Relaxed structures from a DFT study of these cases:
- (cyclopentadienyl)tris(dimethylamido)hafnium adsorbed on a full inhibitor layer of 2,2,6,6-tetramethyl-3,5-heptanedione (enol) (bound by Hthd → C11H19O2* + ½ H2; 1.3 per nm²) on bare Cu(111)
- the reaction HfCp(NMe2)3 → C11H22HfN3* + H* (by C-H scission; HfCp(NMe2)3 = (cyclopentadienyl)tris(dimethylamido)hafnium) at a full inhibitor layer of 2,2,6,6-tetramethyl-3,5-heptanedione (enol) (bound by Hthd → C11H19O2* + ½ H2; 1.3 per nm²) on bare Cu(111)
- the reaction [C11H19O2]* + HfCp(NMe2)3 → NMe2* + [C11H19O2]Hf(C5H5)(NMe2)2* (HfCp(NMe2)3 = (cyclopentadienyl)tris(dimethylamido)hafnium) at a full inhibitor layer of 2,2,6,6-tetramethyl-3,5-heptanedione (enol) (bound by Hthd → C11H19O2* + ½ H2; 1.3 per nm²) on bare Cu(111)
- the reaction HfCp(NMe2)3 → Hf(C5H5)(NMe2)2* + NMe2* (HfCp(NMe2)3 = (cyclopentadienyl)tris(dimethylamido)hafnium) at a full inhibitor layer of 2,2,6,6-tetramethyl-3,5-heptanedione (enol) (bound by Hthd → C11H19O2* + ½ H2; 1.3 per nm²) on bare Cu(111)
- (cyclopentadienyl)tris(dimethylamido)hafnium adsorbed on a full inhibitor layer of 2,2,6,6-tetramethyl-3,5-heptanedione (enol) (bound by Hthd → C11H19O2* + ½ H2; 1.3 per nm²), less one molecule per cell, on bare Cu(111)
- the reaction HfCp(NMe2)3 → C11H22HfN3* + H* (by C-H scission; HfCp(NMe2)3 = (cyclopentadienyl)tris(dimethylamido)hafnium) at a full inhibitor layer of 2,2,6,6-tetramethyl-3,5-heptanedione (enol) (bound by Hthd → C11H19O2* + ½ H2; 1.3 per nm²), less one molecule per cell, on bare Cu(111)

They can include metastable forms and reference structures, such as a clean host or a free molecule. Learned potentials proposed many of the starting structures, and made any amorphous part.

A slab (C33Cu108H61HfN3O4), relaxed in r2SCAN+rVV10 with the first 54 atoms held:
210
Lattice="13.0813 0 0 -6.5407 11.3288 0 0 0 30" pbc="T T F"
Cu 2.907 0 6
Cu 7.267 0 6
Cu 11.628 0 6
Cu 0.727 1.259 6
Cu 5.087 1.259 6
Cu 9.448 1.259 6
Cu -1.454 2.518 6
Cu 2.907 2.518 6
Cu 7.267 2.518 6
Cu 0.727 3.776 6
Cu 5.087 3.776 6
Cu 9.448 3.776 6
Cu -1.454 5.035 6
Cu 2.907 5.035 6
Cu 7.267 5.035 6
Cu -3.634 6.294 6
Cu 0.727 6.294 6
Cu 5.087 6.294 6
Cu -1.454 7.553 6
Cu 2.907 7.553 6
Cu 7.267 7.553 6
Cu -3.634 8.811 6
Cu 0.727 8.811 6
Cu 5.087 8.811 6
Cu -5.814 10.07 6
Cu -1.453 10.07 6
Cu 2.907 10.07 6
Cu 1.454 0 8.056
Cu 5.814 0 8.056
Cu 10.174 0 8.056
Cu -0.727 1.259 8.056
Cu 3.634 1.259 8.056
Cu 7.994 1.259 8.056
Cu 1.454 2.518 8.056
Cu 5.814 2.518 8.056
Cu 10.174 2.518 8.056
Cu -0.727 3.776 8.056
Cu 3.634 3.776 8.056
Cu 7.994 3.776 8.056
Cu -2.907 5.035 8.056
Cu 1.454 5.035 8.056
Cu 5.814 5.035 8.056
Cu -0.727 6.294 8.056
Cu 3.634 6.294 8.056
Cu 7.994 6.294 8.056
Cu -2.907 7.553 8.056
Cu 1.454 7.553 8.056
Cu 5.814 7.553 8.056
Cu -5.087 8.811 8.056
Cu -0.727 8.811 8.056
Cu 3.634 8.811 8.056
Cu -2.907 10.07 8.056
Cu 1.454 10.07 8.056
Cu 5.814 10.07 8.056
Cu 2.165 1.238 10.146
Cu 6.529 1.234 10.078
Cu 10.904 1.235 10.101
Cu 0.007 2.492 10.105
Cu 4.352 2.504 10.083
Cu 8.717 2.509 10.091
Cu 2.178 3.768 10.085
Cu 6.539 3.769 10.103
Cu 10.888 3.776 10.102
Cu -0.014 5.026 10.095
Cu 4.351 5.023 10.087
Cu 8.711 5.033 10.122
Cu -2.198 6.284 10.122
Cu 2.183 6.282 10.087
Cu 6.532 6.272 10.107
Cu -0.016 7.537 10.104
Cu 4.354 7.544 10.085
Cu 8.712 7.526 10.111
Cu -2.186 8.79 10.101
Cu 2.18 8.798 10.089
Cu 6.531 8.806 10.09
Cu -4.371 10.076 10.109
Cu -0.005 10.056 10.081
Cu 4.361 10.071 10.121
Cu -2.212 11.315 10.113
Cu 2.172 11.307 10.08
Cu 6.53 11.324 10.13
Cu 9.421 1.214 12.102
Cu 5.087 1.254 12.106
Cu 2.911 2.533 12.126
Cu 7.239 2.462 12.089
Cu 11.611 2.511 12.084
Cu 9.437 3.716 12.124
Cu 0.745 3.77 12.115
Cu 5.056 3.756 12.125
Cu -1.422 4.993 12.135
Cu 2.908 5.024 12.14
Cu 0.766 6.282 12.099
Cu 5.053 6.281 12.13
Cu 2.906 7.54 12.139
Cu 7.226 7.547 12.122
Cu -3.646 8.795 12.094
Cu 0.745 8.803 12.125
Cu 5.059 8.781 12.132
Cu 2.893 10.047 12.147
Cu 7.249 10.014 12.121
Cu -1.434 10.051 12.102
Cu 0.725 11.298 12.12
Cu 0.728 1.268 12.198
Cu 7.188 5.017 12.169
Cu 9.407 6.315 12.185
Cu -1.423 7.578 12.168
Cu -3.621 11.32 12.222
Cu 5.048 11.294 12.21
O 8.597 4.853 13.769
O -2.092 6.252 13.765
O -0.11 0.529 13.93
H 10.841 2.067 14.148
O -3.885 11.107 14.179
H 7.138 2.735 14.312
H 0.41 6.171 14.306
H 5.263 0.942 14.487
H 6.062 4.949 14.642
H -0.772 8.408 14.551
H -1.122 3.296 14.789
H 7.002 7.824 14.836
H -1.62 10.589 14.866
C 8.746 4.877 15.046
C -2.181 6.127 15.044
H 4.098 6.832 15.048
H 5.485 8.726 14.985
C 0.097 0.926 15.14
C 11.267 2.495 15.067
H 4.192 11.139 15.105
C 2.556 0.439 15.246
C 5.055 0.245 15.308
H 8.455 2.167 15.35
C 7.522 2.734 15.34
H 7.033 9.533 15.277
C 0.269 6.025 15.384
C 6.474 8.598 15.427
H 3.977 2.778 15.532
H 10.448 2.945 15.627
H 0.281 4.949 15.58
C -0.961 8.19 15.608
C 6.368 4.918 15.694
C 9.82 5.51 15.671
C 1.339 0.933 15.758
C 11.949 1.421 15.905
C 7.687 4.16 15.871
H 1.119 6.479 15.888
C -1.025 6.683 15.864
H -1.902 8.667 15.889
H 3.15 9.182 15.923
H 5.936 0.218 15.953
H 6.794 2.209 15.954
C 3.592 7.002 15.989
C 10.998 0.229 16.08
C 3.822 0.679 16.091
H 6.447 5.941 16.069
H -0.15 8.635 16.19
H 5.587 4.408 16.258
C 3.937 2.168 16.44
C 3.088 8.24 16.448
H 10.078 0.554 16.577
H 1.386 1.367 16.743
H 9.85 5.459 16.744
H 4.916 10.771 16.684
N 6.399 8.246 16.828
H 3.551 4.979 16.893
H 8.402 7.549 16.861
H 4.854 2.338 17.012
H 3.099 2.513 17.048
C 3.309 6.027 16.966
H -0.172 2.918 17.163
H -2.877 10.123 17.177
C -0.808 2.035 17.268
H -4.895 9.241 17.343
C 8.019 4.089 17.363
C -1.172 6.447 17.368
C 7.736 8.241 17.4
C -2.813 11.191 17.389
H 8.977 3.596 17.546
H -1.226 5.383 17.61
H 11.342 2.35 17.745
C 2.485 8.028 17.714
H 8.029 5.077 17.829
H -2.057 6.945 17.774
H -0.319 1.33 17.939
H 7.245 3.503 17.862
H -0.295 6.859 17.871
H 4.623 0.033 17.991
H 2.856 0.143 17.983
C 2.625 6.655 18.037
Hf 4.912 7.659 18.098
H 2.02 8.784 18.331
H 7.725 7.943 18.453
H 6.348 10.469 18.549
H 4.34 4.49 18.777
H 2.283 6.173 18.942
N 5.525 6.136 19.359
C 5.717 10.416 19.438
H 5.039 11.284 19.428
H 5.902 4.06 19.478
C 5.068 4.775 19.534
N 4.998 9.167 19.469
H 7.436 5.818 20.232
H 6.364 10.528 20.324
C 6.525 6.42 20.377
H 6.806 7.474 20.374
H 4.603 4.634 20.523
H 3.66 8.099 20.692
C 4.184 9.059 20.662
H 3.428 9.858 20.721
H 6.143 6.184 21.382
H 4.797 9.124 21.574

A slab (C33Cu108H61HfN3O4), relaxed in r2SCAN+rVV10 with the first 54 atoms held:
210
Lattice="13.0813 0 0 -6.5407 11.3288 0 0 0 30" pbc="T T F"
Cu 2.907 0 6
Cu 7.267 0 6
Cu 11.628 0 6
Cu 0.727 1.259 6
Cu 5.087 1.259 6
Cu 9.448 1.259 6
Cu -1.454 2.518 6
Cu 2.907 2.518 6
Cu 7.267 2.518 6
Cu 0.727 3.776 6
Cu 5.087 3.776 6
Cu 9.448 3.776 6
Cu -1.454 5.035 6
Cu 2.907 5.035 6
Cu 7.267 5.035 6
Cu -3.634 6.294 6
Cu 0.727 6.294 6
Cu 5.087 6.294 6
Cu -1.454 7.553 6
Cu 2.907 7.553 6
Cu 7.267 7.553 6
Cu -3.634 8.811 6
Cu 0.727 8.811 6
Cu 5.087 8.811 6
Cu -5.814 10.07 6
Cu -1.453 10.07 6
Cu 2.907 10.07 6
Cu 1.454 0 8.056
Cu 5.814 0 8.056
Cu 10.174 0 8.056
Cu -0.727 1.259 8.056
Cu 3.634 1.259 8.056
Cu 7.994 1.259 8.056
Cu 1.454 2.518 8.056
Cu 5.814 2.518 8.056
Cu 10.174 2.518 8.056
Cu -0.727 3.776 8.056
Cu 3.634 3.776 8.056
Cu 7.994 3.776 8.056
Cu -2.907 5.035 8.056
Cu 1.454 5.035 8.056
Cu 5.814 5.035 8.056
Cu -0.727 6.294 8.056
Cu 3.634 6.294 8.056
Cu 7.994 6.294 8.056
Cu -2.907 7.553 8.056
Cu 1.454 7.553 8.056
Cu 5.814 7.553 8.056
Cu -5.087 8.811 8.056
Cu -0.727 8.811 8.056
Cu 3.634 8.811 8.056
Cu -2.907 10.07 8.056
Cu 1.454 10.07 8.056
Cu 5.814 10.07 8.056
Cu -0.002 0.009 10.128
Cu 6.536 1.243 10.079
Cu 10.901 1.247 10.106
Cu 2.162 1.252 10.138
Cu 0.002 2.495 10.126
Cu 4.346 2.501 10.098
Cu 8.71 2.506 10.074
Cu 2.184 3.76 10.102
Cu 6.545 3.78 10.112
Cu 10.905 3.754 10.092
Cu -0.003 5.034 10.074
Cu 4.353 5.026 10.086
Cu 8.715 5.046 10.136
Cu -2.208 6.292 10.138
Cu 2.179 6.286 10.089
Cu 6.534 6.276 10.111
Cu -0.024 7.54 10.118
Cu 4.351 7.544 10.088
Cu 8.716 7.527 10.121
Cu -2.183 8.79 10.104
Cu 2.176 8.793 10.085
Cu 6.526 8.799 10.081
Cu -4.37 10.064 10.09
Cu -0.003 10.057 10.085
Cu 4.357 10.064 10.099
Cu -2.196 11.32 10.092
Cu 2.174 11.307 10.084
Cu 5.108 1.241 12.1
Cu 9.407 1.223 12.093
Cu 7.258 2.479 12.113
Cu 9.453 3.715 12.079
Cu 0.738 3.815 12.097
Cu 5.069 3.764 12.118
Cu -1.429 4.993 12.087
Cu 2.908 5.04 12.147
Cu 0.747 6.283 12.124
Cu 5.048 6.286 12.122
Cu 2.898 7.541 12.143
Cu 7.217 7.57 12.113
Cu -3.662 8.825 12.105
Cu 0.743 8.81 12.127
Cu 5.059 8.781 12.147
Cu 2.889 10.039 12.132
Cu 7.25 10.023 12.112
Cu -1.437 10.068 12.111
Cu -3.61 11.272 12.136
Cu 0.722 11.303 12.133
Cu 5.047 11.252 12.14
Cu 0.735 1.237 12.222
Cu 2.929 2.548 12.167
Cu 11.601 2.529 12.161
Cu 7.21 4.983 12.193
Cu 9.448 6.26 12.242
Cu -1.403 7.566 12.193
O -0.715 1.395 13.813
O 2.142 1.36 13.855
O 8.163 5.709 13.884
O -2.503 7.09 13.879
H 9.785 1.617 14.301
H 6.813 3.503 14.441
H 0.026 7.019 14.402
H 4.693 1.87 14.464
H -1.223 9.236 14.643
H 5.674 5.74 14.668
H 4.278 0.188 14.801
H 10.308 0.069 14.961
H 10.886 3.732 14.954
C 1.948 1.546 15.104
C -0.558 1.608 15.069
C -2.579 6.947 15.147
C 10.075 1.103 15.226
C 8.333 5.707 15.151
C 4.425 1.167 15.26
H 6.79 8.672 15.316
H 3.733 7.884 15.371
H 8.104 3.027 15.548
C 7.15 3.55 15.482
C -0.12 6.854 15.475
H 5.267 9.558 15.474
H 3.453 3.738 15.567
C 0.687 1.706 15.688
C 5.932 5.72 15.732
H -0.116 5.775 15.653
C -1.353 9.018 15.708
C 9.427 6.312 15.778
H 5.275 1.097 15.943
H 9.203 1.11 15.884
C 11.255 1.798 15.903
C 6.236 9.389 15.946
H 6.796 10.335 15.909
C 3.18 1.625 16.013
C 11.002 3.312 15.959
C 7.26 4.996 15.974
H 0.729 7.297 15.993
C -1.416 7.508 15.964
H 6.42 3.017 16.092
H 5.971 6.743 16.11
H -2.268 9.507 16.051
H -0.503 9.449 16.246
H 5.139 5.194 16.265
C 3.226 7.959 16.323
C 3.337 3.091 16.442
H 10.087 3.514 16.519
H -1.255 3.831 16.455
H 2.873 10.148 16.546
H 0.677 1.879 16.752
H 9.469 6.24 16.849
C 2.765 9.147 16.935
H 2.469 3.432 17.012
H 3.107 5.842 16.967
H -3.714 11.029 16.963
H 4.225 3.196 17.072
C 2.9 6.881 17.17
H 11.678 0.194 17.326
C 3.003 0.738 17.253
C 11.398 1.25 17.326
H 8.082 8.183 17.311
N 6.094 8.916 17.309
C 7.543 4.981 17.477
C -1.554 7.271 17.469
H 8.481 4.473 17.716
H -1.589 6.206 17.711
H 10.44 1.344 17.844
H 3.915 0.772 17.855
H 2.175 1.059 17.886
H -0.949 1.801 17.915
H 7.565 5.986 17.901
H -2.446 7.752 17.877
C 7.406 8.798 17.925
H 6.737 4.44 17.975
H -0.683 7.698 17.97
H -5.2 9.782 18.049
C 2.142 8.8 18.161
C 2.229 7.394 18.308
Hf 4.552 8.298 18.501
H 3.805 5.108 18.83
H 7.347 8.338 18.917
H 1.699 9.489 18.865
H 1.859 6.817 19.143
H 6.213 10.934 19.315
H 5.293 4.52 19.576
C 4.502 5.283 19.647
N 5.045 6.624 19.616
N 4.7 9.665 20.013
C 5.541 10.828 20.167
H 11.496 0.428 20.253
H 6.91 6.115 20.499
H 3.971 5.088 20.594
C 6.027 6.748 20.682
H 6.362 7.78 20.794
H 3.235 8.585 21.072
H 6.155 10.754 21.08
C 3.838 9.494 21.164
H 3.148 10.343 21.294
H 5.603 6.434 21.649
H 4.42 9.404 22.094

A slab (C33Cu108H61HfN3O4), relaxed in r2SCAN+rVV10 with the first 54 atoms held:
210
Lattice="13.0813 0 0 -6.5407 11.3288 0 0 0 30" pbc="T T F"
Cu 2.907 0 6
Cu 7.267 0 6
Cu 11.628 0 6
Cu 0.727 1.259 6
Cu 5.087 1.259 6
Cu 9.448 1.259 6
Cu -1.454 2.518 6
Cu 2.907 2.518 6
Cu 7.267 2.518 6
Cu 0.727 3.776 6
Cu 5.087 3.776 6
Cu 9.448 3.776 6
Cu -1.454 5.035 6
Cu 2.907 5.035 6
Cu 7.267 5.035 6
Cu -3.634 6.294 6
Cu 0.727 6.294 6
Cu 5.087 6.294 6
Cu -1.454 7.553 6
Cu 2.907 7.553 6
Cu 7.267 7.553 6
Cu -3.634 8.811 6
Cu 0.727 8.811 6
Cu 5.087 8.811 6
Cu -5.814 10.07 6
Cu -1.453 10.07 6
Cu 2.907 10.07 6
Cu 1.454 0 8.056
Cu 5.814 0 8.056
Cu 10.174 0 8.056
Cu -0.727 1.259 8.056
Cu 3.634 1.259 8.056
Cu 7.994 1.259 8.056
Cu 1.454 2.518 8.056
Cu 5.814 2.518 8.056
Cu 10.174 2.518 8.056
Cu -0.727 3.776 8.056
Cu 3.634 3.776 8.056
Cu 7.994 3.776 8.056
Cu -2.907 5.035 8.056
Cu 1.454 5.035 8.056
Cu 5.814 5.035 8.056
Cu -0.727 6.294 8.056
Cu 3.634 6.294 8.056
Cu 7.994 6.294 8.056
Cu -2.907 7.553 8.056
Cu 1.454 7.553 8.056
Cu 5.814 7.553 8.056
Cu -5.087 8.811 8.056
Cu -0.727 8.811 8.056
Cu 3.634 8.811 8.056
Cu -2.907 10.07 8.056
Cu 1.454 10.07 8.056
Cu 5.814 10.07 8.056
Cu 6.531 1.234 10.078
Cu 10.894 1.243 10.081
Cu 0.008 2.484 10.113
Cu 4.35 2.503 10.089
Cu 8.719 2.514 10.101
Cu 2.181 3.762 10.084
Cu 6.532 3.761 10.082
Cu 10.892 3.782 10.112
Cu -0.013 5.022 10.097
Cu 4.353 5.02 10.087
Cu 8.713 5.026 10.105
Cu -2.196 6.284 10.124
Cu 2.183 6.278 10.085
Cu 6.532 6.298 10.104
Cu -0.013 7.534 10.104
Cu 4.364 7.546 10.102
Cu 8.701 7.537 10.12
Cu -2.183 8.788 10.102
Cu 2.178 8.797 10.087
Cu 6.53 8.805 10.059
Cu 4.36 10.046 10.106
Cu -4.371 10.078 10.133
Cu -0.007 10.058 10.082
Cu -2.213 11.317 10.118
Cu 2.175 11.31 10.083
Cu 6.537 11.319 10.14
Cu 2.164 1.232 10.169
Cu 9.42 1.223 12.122
Cu 5.09 1.256 12.106
Cu 2.913 2.531 12.132
Cu 7.236 2.486 12.094
Cu 11.603 2.493 12.083
Cu 9.419 3.72 12.15
Cu 0.748 3.758 12.101
Cu 5.065 3.754 12.14
Cu -1.431 4.992 12.142
Cu 2.908 5.016 12.145
Cu 7.186 5.015 12.097
Cu 0.781 6.279 12.099
Cu 5.047 6.258 12.136
Cu 2.906 7.542 12.134
Cu -3.626 8.796 12.109
Cu 0.743 8.808 12.114
Cu 2.891 10.046 12.148
Cu 7.24 10.002 12.139
Cu -1.435 10.055 12.103
Cu 0.726 11.307 12.117
Cu 5.02 11.31 12.12
Cu 0.714 1.235 12.249
Cu 9.388 6.32 12.151
Cu 7.217 7.541 12.18
Cu -1.45 7.577 12.168
Cu 5.063 8.789 12.188
Cu -3.626 11.316 12.288
H 6.508 8.774 13.154
O 9.17 5.068 13.812
O -1.375 6.293 13.843
O 0.257 0.773 14.168
H 11.428 2.487 14.229
O -3.478 11.285 14.34
H 7.683 2.993 14.354
H 5.703 1.284 14.506
H 1.032 6.539 14.504
H -0.274 8.689 14.497
H 6.61 5.159 14.726
H -0.461 3.697 14.752
H -1.17 10.924 14.85
H 4.64 7.4 14.91
H -5.235 9.911 14.942
C -1.21 2.981 15.104
C 9.309 5.15 15.08
C -1.612 6.388 15.096
H 6.001 9.765 15.142
C 5.517 0.567 15.314
C 3.007 0.714 15.345
C 0.555 1.28 15.297
H 9.06 2.444 15.309
H 11.073 0.434 15.392
C 8.111 2.981 15.362
C 6.994 9.499 15.482
H 4.415 3.084 15.576
H -1.997 3.534 15.61
C 0.825 6.456 15.575
C -0.525 8.549 15.554
C -2.757 5.875 15.707
H -1.506 8.999 15.723
C 6.948 5.151 15.768
H 0.883 5.398 15.849
H 6.416 0.525 15.933
C 1.828 1.282 15.868
C 8.276 4.398 15.914
C -0.529 7.067 15.932
C 4.188 7.54 15.886
H 3.716 9.716 15.893
C -0.609 1.946 16.047
H 7.431 2.42 16.002
C 4.307 0.985 16.139
H 7.046 6.189 16.099
H 1.607 6.995 16.103
H -3.862 8.645 16.134
H 0.216 9.09 16.149
C 11.405 0.882 16.333
H 6.185 4.664 16.375
C 3.704 8.764 16.404
C 4.438 2.474 16.485
N 7.148 8.762 16.542
H 4.191 5.492 16.727
H 10.537 1.34 16.817
H 1.936 1.81 16.801
H -2.787 5.916 16.782
C 3.955 6.538 16.849
H 11.78 0.095 16.991
H 5.396 2.64 16.986
C -4.553 8.514 16.97
H 0.487 3.476 17.138
H 3.649 2.822 17.155
H -2.305 10.426 17.225
C -0.21 2.659 17.339
H 8.624 7.494 17.343
C 4.259 0.167 17.439
C 8.647 4.295 17.394
C -0.749 6.949 17.442
H 9.634 3.845 17.532
C 3.175 8.52 17.698
H -1.102 3.092 17.801
H -0.791 5.907 17.768
H -1.665 7.454 17.763
H -4.287 9.209 17.772
H 7.918 3.657 17.896
H 8.633 5.265 17.895
Hf 5.584 8.14 17.937
H 3.383 0.42 18.041
H 5.155 0.367 18.035
C 3.336 7.136 17.975
H 0.088 7.429 17.956
H 0.248 1.99 18.067
H -5.971 10.984 18.235
H 2.727 9.255 18.35
H 4.933 4.979 18.666
H 3.026 6.627 18.876
N 6.225 6.591 19.104
C 6.635 10.863 19.211
H 6.497 4.512 19.333
N 5.888 9.628 19.28
H 12.53 0.407 19.381
C 5.702 5.266 19.378
H 8.128 6.144 19.917
H 7.716 7.869 19.899
C 7.31 6.867 20.042
H -5.658 10.888 19.98
H 5.272 5.216 20.39
H 4.7 8.53 20.633
C 5.234 9.484 20.568
H 4.505 10.289 20.745
H 6.964 6.787 21.083
H 5.962 9.51 21.392

A slab (C33Cu108H61HfN3O4), relaxed in r2SCAN+rVV10 with the first 54 atoms held:
210
Lattice="13.0813 0 0 -6.5407 11.3288 0 0 0 30" pbc="T T F"
Cu 2.907 0 6
Cu 7.267 0 6
Cu 11.628 0 6
Cu 0.727 1.259 6
Cu 5.087 1.259 6
Cu 9.448 1.259 6
Cu -1.454 2.518 6
Cu 2.907 2.518 6
Cu 7.267 2.518 6
Cu 0.727 3.776 6
Cu 5.087 3.776 6
Cu 9.448 3.776 6
Cu -1.454 5.035 6
Cu 2.907 5.035 6
Cu 7.267 5.035 6
Cu -3.634 6.294 6
Cu 0.727 6.294 6
Cu 5.087 6.294 6
Cu -1.454 7.553 6
Cu 2.907 7.553 6
Cu 7.267 7.553 6
Cu -3.634 8.811 6
Cu 0.727 8.811 6
Cu 5.087 8.811 6
Cu -5.814 10.07 6
Cu -1.453 10.07 6
Cu 2.907 10.07 6
Cu 1.454 0 8.056
Cu 5.814 0 8.056
Cu 10.174 0 8.056
Cu -0.727 1.259 8.056
Cu 3.634 1.259 8.056
Cu 7.994 1.259 8.056
Cu 1.454 2.518 8.056
Cu 5.814 2.518 8.056
Cu 10.174 2.518 8.056
Cu -0.727 3.776 8.056
Cu 3.634 3.776 8.056
Cu 7.994 3.776 8.056
Cu -2.907 5.035 8.056
Cu 1.454 5.035 8.056
Cu 5.814 5.035 8.056
Cu -0.727 6.294 8.056
Cu 3.634 6.294 8.056
Cu 7.994 6.294 8.056
Cu -2.907 7.553 8.056
Cu 1.454 7.553 8.056
Cu 5.814 7.553 8.056
Cu -5.087 8.811 8.056
Cu -0.727 8.811 8.056
Cu 3.634 8.811 8.056
Cu -2.907 10.07 8.056
Cu 1.454 10.07 8.056
Cu 5.814 10.07 8.056
Cu 6.528 1.236 10.085
Cu 10.896 1.253 10.1
Cu -0.004 2.501 10.124
Cu 4.357 2.5 10.081
Cu 8.705 2.498 10.077
Cu 2.181 3.766 10.083
Cu 6.546 3.775 10.11
Cu 10.907 3.752 10.093
Cu 0.004 5.03 10.075
Cu 4.351 5.02 10.086
Cu 8.721 5.039 10.126
Cu -2.204 6.292 10.13
Cu 2.183 6.284 10.088
Cu 6.54 6.282 10.115
Cu -0.019 7.536 10.117
Cu 8.711 7.535 10.125
Cu 4.364 7.55 10.107
Cu -2.179 8.792 10.1
Cu 2.174 8.792 10.084
Cu 6.528 8.802 10.052
Cu 4.359 10.04 10.092
Cu -4.375 10.076 10.124
Cu -0.006 10.059 10.089
Cu -2.217 11.32 10.12
Cu 2.175 11.308 10.084
Cu 6.539 11.324 10.132
Cu 2.159 1.243 10.154
Cu 9.412 1.215 12.128
Cu 5.093 1.255 12.12
Cu 2.925 2.547 12.11
Cu 7.259 2.471 12.113
Cu 9.452 3.699 12.07
Cu 0.763 3.798 12.098
Cu 5.069 3.754 12.123
Cu -1.416 4.992 12.064
Cu 0.75 6.281 12.13
Cu 5.045 6.262 12.117
Cu 2.898 7.539 12.14
Cu 7.227 7.569 12.123
Cu -3.629 8.839 12.089
Cu 0.741 8.805 12.123
Cu 2.889 10.038 12.13
Cu 7.233 10.024 12.145
Cu -1.445 10.078 12.108
Cu 0.724 11.303 12.136
Cu 5.019 11.277 12.086
Cu 0.723 1.251 12.216
Cu 11.6 2.487 12.179
Cu 2.907 5.033 12.153
Cu 7.22 4.987 12.171
Cu -3.619 6.275 12.214
Cu -1.41 7.559 12.192
Cu 5.063 8.784 12.217
Cu 2.906 0.009 12.282
H 6.546 8.756 13.141
O 8.287 5.606 13.865
O -0.384 1.791 13.957
O -2.431 7.087 13.984
H -2.073 3.812 14.165
O 2.271 0.451 14.314
H 6.707 3.506 14.419
H 5.719 5.786 14.537
H 5 1.306 14.554
H -1.091 9.255 14.563
H 6.602 10.822 14.58
H 2.921 9.726 14.743
H -0.027 7.883 14.826
H 4.761 10.913 14.845
H -0.749 4.734 14.89
H 10.286 1.629 15.085
C -1.61 4.098 15.118
C 8.307 5.768 15.132
C 5.716 10.472 15.105
C -0.118 2.109 15.17
H 3.955 3.383 15.165
C -2.709 7.164 15.212
H -2.012 11.094 15.239
C 2.243 1.204 15.32
H 8.205 3.174 15.276
C -0.667 8.607 15.336
C 7.196 3.577 15.395
H 7.553 8.645 15.381
C 4.728 0.803 15.489
C 5.897 5.731 15.616
H -2.344 4.681 15.672
H 2.781 7.246 15.687
C 2.616 9.461 15.749
C 1.08 1.838 15.819
C 9.244 6.556 15.792
C -1.214 2.871 15.927
C 7.227 5.023 15.911
H 5.898 6.75 16.014
H -0.047 9.222 15.988
C 3.526 1.48 16.133
C 10.654 1.945 16.067
H 6.649 2.936 16.086
H 5.066 5.187 16.059
C -1.757 7.923 16.144
N 5.811 9.609 16.07
H 5.597 0.844 16.152
C 3.772 2.994 16.172
C 2.529 8.138 16.248
H -3.112 9.613 16.213
C 7.176 9.119 16.292
H -5.25 9.956 16.544
H 9.844 2.476 16.577
H 2.927 3.538 16.598
H 8.676 0.091 16.681
H 10.905 1.064 16.662
H -0.438 6.27 16.666
H 1.193 2.288 16.789
H 4.652 3.196 16.788
C 2.182 10.344 16.761
H 9.148 6.646 16.862
C -2.557 8.982 16.908
H 7.193 8.384 17.097
C -1.123 6.962 17.158
C -0.796 3.34 17.322
H 0.042 4.04 17.279
C 7.49 4.994 17.418
H -1.869 9.619 17.469
C 3.331 0.988 17.58
H 8.477 4.578 17.641
C 2.039 8.204 17.572
H -3.264 8.54 17.614
Hf 4.27 9.24 17.605
H -3.549 11.282 17.621
H 3.838 6.124 17.655
H -1.876 6.379 17.693
H -1.637 3.86 17.787
H 6.745 4.357 17.899
H 7.42 5.986 17.872
H -0.556 7.542 17.889
C 1.837 9.568 17.897
H -0.518 2.51 17.974
H 4.283 1.051 18.115
H 2.607 1.603 18.12
H 1.867 7.368 18.231
H -0.159 0.554 18.543
C 4.313 6.283 18.622
H 6.527 10.135 18.614
H 5.124 5.553 18.712
N 4.817 7.64 18.759
H 1.476 9.942 18.844
N 4.536 10.853 18.778
C 5.965 10.987 19.023
H 9.275 0.522 19.14
H 10.693 1.575 19.079
C 10.33 0.591 19.401
H 3.58 6.053 19.411
C 5.492 7.753 20.042
H 6.367 7.088 20.088
H 6.194 11.025 20.097
H 5.83 8.77 20.236
H 10.418 0.55 20.496
H 4.824 7.464 20.866
